Relaxed structures: Pm-3n V3Ge(111) on P-3m1 Nd2O3(0001)

1 cell of V3Ge(111) on 3 of Nd2O3(0001), with [10-1] along [1-100]; the film is strained by −0.5% and −0.5% in the plane and +0.6% along its normal. The learned potential PET-MAD placed the film on the substrate, for up to three pairs of terminations. DFT then relaxed up to 6 Å on each side of the interface, with the rest of the substrate held and the rest of the film rigid, and the same atoms of each slab alone.

The interface (9 Ge, 24 Nd, 36 O and 27 V atoms), relaxed in r2SCAN+rVV10:
96
Lattice="0 6.6531 0 -5.7618 -3.3266 0 0 0 50.4" pbc="T T F"
O -3.842 2.216 7.162
O -0.001 2.216 7.162
O -1.921 5.543 7.162
Nd -1.922 1.106 7.844
Nd -3.842 4.432 7.844
Nd -0.001 4.432 7.844
O -5.758 -3.32 9.413
O -3.838 0.006 9.413
O -1.917 3.333 9.413
Nd -1.923 -1.11 10.946
Nd -3.843 2.217 10.946
Nd -0.002 2.217 10.946
O -3.839 -2.217 11.641
O -5.76 1.11 11.641
O -1.919 1.11 11.641
O -1.921 -1.109 13.451
O -3.841 2.218 13.451
O 0 2.218 13.451
Nd -3.841 -2.218 14.094
Nd -1.921 1.109 14.094
Nd 0 4.435 14.094
O -3.841 0 15.571
O 0 0 15.571
O -1.921 3.327 15.571
Nd -1.921 -1.109 17.048
Nd -3.841 2.218 17.048
Nd 0 2.218 17.048
O -3.841 -2.218 17.691
O -1.921 1.109 17.691
O 0 4.435 17.691
O -1.921 -1.109 19.435
O -3.841 2.218 19.435
O 0 2.218 19.435
Nd -3.841 -2.218 20.077
Nd -1.921 1.109 20.077
Nd 0 4.435 20.077
O -3.841 0 21.555
O 0 0 21.555
O -1.921 3.327 21.555
Nd -1.921 -1.109 23.032
Nd -3.841 2.218 23.032
Nd 0 2.218 23.032
O -3.841 -2.218 23.674
O -1.921 1.109 23.674
O 0 4.435 23.674
O -1.92 -1.109 25.394
O -3.841 2.218 25.377
O 0 2.218 25.508
Nd -1.968 1.083 26.065
Nd -5.761 1.162 26.065
Nd -3.795 4.408 26.065
O -3.824 0.088 27.545
O -5.693 3.267 27.546
O -2.007 3.296 27.547
Nd 0 2.218 28.659
Nd -3.841 2.219 29.09
Nd -1.92 -1.109 29.431
O -3.959 -2.178 29.654
O -5.736 0.987 29.652
O -1.828 1.191 29.653
V -4.466 -2.057 31.48
V -5.589 0.489 31.479
V -1.471 1.57 31.48
Ge -3.842 2.217 32.231
V -0.527 -0.215 32.749
V -3.395 -0.351 32.753
V -1.844 3.889 32.753
Ge -0.002 2.217 33.529
V -5.315 1.393 34.156
V -2.39 1.353 34.152
V -3.82 3.909 34.154
Ge -1.921 -1.108 34.841
V -4.302 -0.275 35.507
V -0.008 0.534 35.508
V -1.452 3.064 35.508
Ge -3.84 2.219 36.187
V -3.356 -1.936 36.888
V -1.923 0.55 36.888
V -0.486 4.717 36.887
Ge 0 2.22 37.575
V -3.84 0.544 38.236
V -5.296 3.054 38.232
V -2.392 3.062 38.233
Ge -1.921 -1.106 38.939
V -4.297 -1.939 39.604
V -1.457 1.369 39.604
V -0.013 3.906 39.604
Ge -3.842 2.222 40.213
V -3.326 -0.18 41.005
V -2.022 3.868 41.01
V -0.416 6.303 41.006
Ge 0 2.22 41.576
V -5.204 1.347 42.257
V -2.404 1.479 42.256
V -3.913 3.837 42.26
Ge -1.919 -1.099 42.931

The strained slab of Pm-3n V3Ge(111) alone (9 Ge and 27 V atoms), relaxed in r2SCAN+rVV10:
36
Lattice="0 6.6531 0 -5.7618 -3.3266 0 0 0 25.6" pbc="T T F"
V -4.561 -2.006 7.102
V -5.584 0.382 7.101
V -1.376 1.632 7.101
Ge -3.839 2.219 7.651
V -3.432 -0.374 8.315
V -0.523 -0.164 8.314
V -1.797 3.869 8.314
Ge -5.759 -1.108 9.165
V -5.308 1.391 9.646
V -2.386 1.359 9.642
V -3.819 3.906 9.644
Ge -1.917 -1.107 10.384
V -5.759 -2.804 11.07
V -4.287 -0.26 11.068
V -1.463 3.069 11.071
Ge -3.835 2.22 11.718
V -3.351 -1.935 12.423
V -1.917 0.551 12.423
V -0.48 4.718 12.422
Ge -5.757 -1.106 13.11
V -3.834 0.545 13.771
V -5.29 3.055 13.767
V -2.386 3.063 13.768
Ge -1.915 -1.105 14.474
V -4.292 -1.939 15.14
V -1.451 1.369 15.14
V -0.007 3.906 15.139
Ge -3.836 2.223 15.748
V -3.321 -0.179 16.54
V -2.016 3.869 16.546
V -0.411 6.304 16.541
Ge -5.756 -1.106 17.111
V -5.198 1.348 17.792
V -2.399 1.48 17.791
V -3.907 3.838 17.795
Ge -1.914 -1.098 18.466

The interface (9 Ge, 24 Nd, 36 O and 27 V atoms), relaxed in r2SCAN+rVV10:
96
Lattice="0 6.6531 0 -5.7618 -3.3266 0 0 0 50.4" pbc="T T F"
O -3.842 2.216 7.423
O -0.001 2.216 7.423
O -1.921 5.543 7.423
Nd -1.922 1.106 8.106
Nd -3.842 4.432 8.106
Nd -0.001 4.432 8.106
O -5.758 -3.32 9.674
O -3.838 0.006 9.674
O -1.917 3.333 9.674
Nd -1.923 -1.11 11.207
Nd -3.843 2.217 11.207
Nd -0.002 2.217 11.207
O -3.839 -2.217 11.902
O -5.76 1.11 11.902
O -1.919 1.11 11.902
O -1.921 -1.109 13.713
O -3.841 2.218 13.713
O 0 2.218 13.713
Nd -3.841 -2.218 14.355
Nd -1.921 1.109 14.355
Nd 0 4.435 14.355
O -3.841 0 15.832
O 0 0 15.832
O -1.921 3.327 15.832
Nd -1.921 -1.109 17.31
Nd -3.841 2.218 17.31
Nd 0 2.218 17.31
O -3.841 -2.218 17.952
O -1.921 1.109 17.952
O 0 4.435 17.952
O -1.921 -1.109 19.697
O -3.841 2.218 19.697
O 0 2.218 19.697
Nd -3.841 -2.218 20.339
Nd -1.921 1.109 20.339
Nd 0 4.435 20.339
O -3.841 0 21.816
O 0 0 21.816
O -1.921 3.327 21.816
Nd -1.921 -1.109 23.294
Nd -3.841 2.218 23.294
Nd 0 2.218 23.294
O -3.841 -2.218 23.936
O -1.921 1.109 23.936
O 0 4.435 23.936
O -0.029 2.201 25.68
O -3.84 2.251 25.68
O -1.893 5.527 25.681
Nd -3.84 -2.159 26.325
Nd -5.712 1.079 26.325
Nd -1.972 1.081 26.325
O -3.842 0 27.652
O -5.761 3.325 27.843
O -1.92 3.325 27.951
Nd -0.125 2.057 29.34
Nd -3.913 2.405 29.341
Nd -1.718 5.512 29.342
O -3.716 -1.952 30.024
O -5.591 0.866 30.024
O -2.212 1.08 30.022
Ge -5.76 3.326 31.511
V -3.681 -1.69 31.915
V -5.38 0.704 31.913
V -2.457 0.98 31.913
Ge -1.918 3.325 32.743
V -5.71 -1.586 33.225
V -1.53 -0.829 33.224
V -4.278 2.412 33.227
Ge -3.838 -0.001 33.988
V -1.918 1.631 34.678
V -3.389 4.171 34.674
V -0.45 4.176 34.676
Ge 0 0 35.288
V -5.295 -0.848 35.991
V -2.377 -0.835 35.995
V -3.847 1.689 35.992
Ge -1.919 3.329 36.684
V -4.325 -2.495 37.377
V -1.433 0.833 37.377
V -5.76 1.672 37.376
Ge -3.841 0.002 38.067
V -3.387 2.483 38.698
V -0.454 2.484 38.702
V -1.918 5.022 38.699
Ge 0 0.002 39.413
V -3.884 -1.671 40.127
V -2.369 0.803 40.126
V -5.268 0.878 40.128
Ge -1.922 3.33 40.6
V -0.101 1.683 41.497
V -4.256 2.578 41.498
V -1.406 5.728 41.495
Ge -3.84 0.002 42.151
V -2.017 1.799 42.661
V -0.553 4.01 42.662
V -3.204 4.167 42.664

The strained slab of Pm-3n V3Ge(111) alone (9 Ge and 27 V atoms), relaxed in r2SCAN+rVV10:
36
Lattice="0 6.6531 0 -5.7618 -3.3266 0 0 0 25.6" pbc="T T F"
Ge -5.753 3.32 7.147
V -3.736 -1.679 7.83
V -5.327 0.737 7.829
V -2.432 0.916 7.828
Ge -1.912 3.32 8.503
V -5.678 -1.631 9.033
V -1.501 -0.795 9.032
V -4.316 2.404 9.033
Ge -3.83 -0.007 9.832
V -1.897 1.625 10.46
V -3.389 4.152 10.457
V -0.45 4.181 10.458
Ge -5.754 3.32 11.129
V -5.293 -0.851 11.799
V -2.37 -0.848 11.801
V -3.832 1.685 11.799
Ge -1.911 3.323 12.489
V -1.425 0.826 13.184
V -5.752 1.665 13.183
V -4.318 4.151 13.183
Ge -3.833 -0.005 13.874
V -3.379 2.477 14.505
V -0.446 2.477 14.509
V -1.91 5.015 14.505
Ge -5.754 3.322 15.22
V -3.876 -1.678 15.933
V -2.362 0.796 15.933
V -5.26 0.871 15.935
Ge -1.915 3.323 16.406
V -0.093 1.677 17.303
V -4.249 2.572 17.305
V -1.398 5.721 17.302
Ge -3.833 -0.005 17.958
V -2.009 1.792 18.468
V -0.545 4.003 18.469
V -3.196 4.16 18.471
